Relaxed structures: R3m GeTe(11-20) on Fm-3m CaF2(111)

4 cells of GeTe(11-20) on 8 of CaF2(111), with [1-102] along [10-1]; the film is strained by +3.1% and −4.6% in the plane and −0.8% along its normal. The learned potential PET-MAD placed the film on the substrate, for up to three pairs of terminations. DFT then relaxed up to 6 Å on each side of the interface, with the rest of the substrate held and the rest of the film rigid, and the same atoms of each slab alone.

The strained slab of R3m GeTe(11-20) alone (44 Ge and 44 Te atoms), relaxed in r2SCAN+rVV10:
88
Lattice="-7.6747 0 0 3.8374 -13.293 0 0 0 34.56" pbc="T T F"
Te -1.892 -10.573 6.851
Te 0.986 -7.251 6.853
Te -3.811 -3.925 6.855
Te -0.934 -0.6 6.852
Ge 0.191 -12.177 7.143
Ge -4.605 -8.854 7.145
Ge -1.728 -5.53 7.147
Ge -6.526 -2.206 7.146
Ge -3.603 -12.324 8.761
Ge -0.725 -9.003 8.761
Ge -5.521 -5.68 8.762
Ge -2.642 -2.354 8.762
Te 1.872 -10.601 8.94
Te -2.924 -7.278 8.941
Te -0.046 -3.955 8.942
Te -4.843 -0.63 8.94
Te -1.946 -10.556 11.03
Te 0.933 -7.234 11.03
Te -3.864 -3.911 11.03
Te -0.986 -0.586 11.03
Ge 0.024 -12.373 11.15
Ge -4.773 -9.051 11.149
Ge -1.894 -5.728 11.149
Ge -6.691 -2.404 11.15
Ge -3.766 -12.424 13.142
Te 1.808 -10.625 13.143
Ge -0.888 -9.101 13.142
Te -2.989 -7.302 13.143
Ge -5.685 -5.777 13.142
Te -0.111 -3.979 13.143
Ge -2.807 -2.454 13.142
Te -4.907 -0.655 13.143
Ge 0.071 -12.424 15.213
Te -2.029 -10.625 15.214
Ge -4.726 -9.101 15.213
Te 0.849 -7.302 15.214
Ge -1.848 -5.777 15.213
Te -3.948 -3.979 15.214
Ge -6.644 -2.454 15.213
Te -1.07 -0.655 15.214
Ge -3.766 -12.424 17.285
Te 1.808 -10.625 17.286
Ge -0.888 -9.101 17.285
Te -2.989 -7.302 17.286
Ge -5.685 -5.777 17.285
Te -0.111 -3.979 17.286
Ge -2.807 -2.454 17.285
Te -4.907 -0.655 17.286
Ge 0.071 -12.424 19.357
Te -2.029 -10.625 19.358
Ge -4.726 -9.101 19.357
Te 0.849 -7.302 19.358
Ge -1.848 -5.777 19.357
Te -3.948 -3.979 19.358
Ge -6.644 -2.454 19.357
Te -1.07 -0.655 19.358
Ge -3.766 -12.424 21.429
Te 1.808 -10.625 21.43
Ge -0.888 -9.101 21.429
Te -2.989 -7.302 21.43
Ge -5.685 -5.777 21.429
Te -0.111 -3.979 21.43
Ge -2.807 -2.454 21.429
Te -4.907 -0.655 21.43
Ge 0.035 -12.366 23.405
Ge -4.761 -9.043 23.405
Ge -1.883 -5.72 23.405
Ge -6.68 -2.396 23.405
Te -1.97 -10.568 23.524
Te 0.908 -7.244 23.524
Te -3.888 -3.921 23.524
Te -1.01 -0.598 23.524
Te 1.862 -10.592 25.596
Te -2.934 -7.268 25.596
Te -0.056 -3.945 25.596
Te -4.853 -0.622 25.596
Ge -3.615 -12.325 25.831
Ge -0.737 -9.002 25.831
Ge -5.534 -5.679 25.831
Ge -2.656 -2.355 25.831
Ge 0.182 -12.181 27.386
Ge -4.615 -8.858 27.386
Ge -1.737 -5.534 27.386
Ge -6.534 -2.211 27.386
Te -1.943 -10.573 27.725
Te 0.935 -7.25 27.725
Te -3.862 -3.926 27.725
Te -0.984 -0.603 27.725
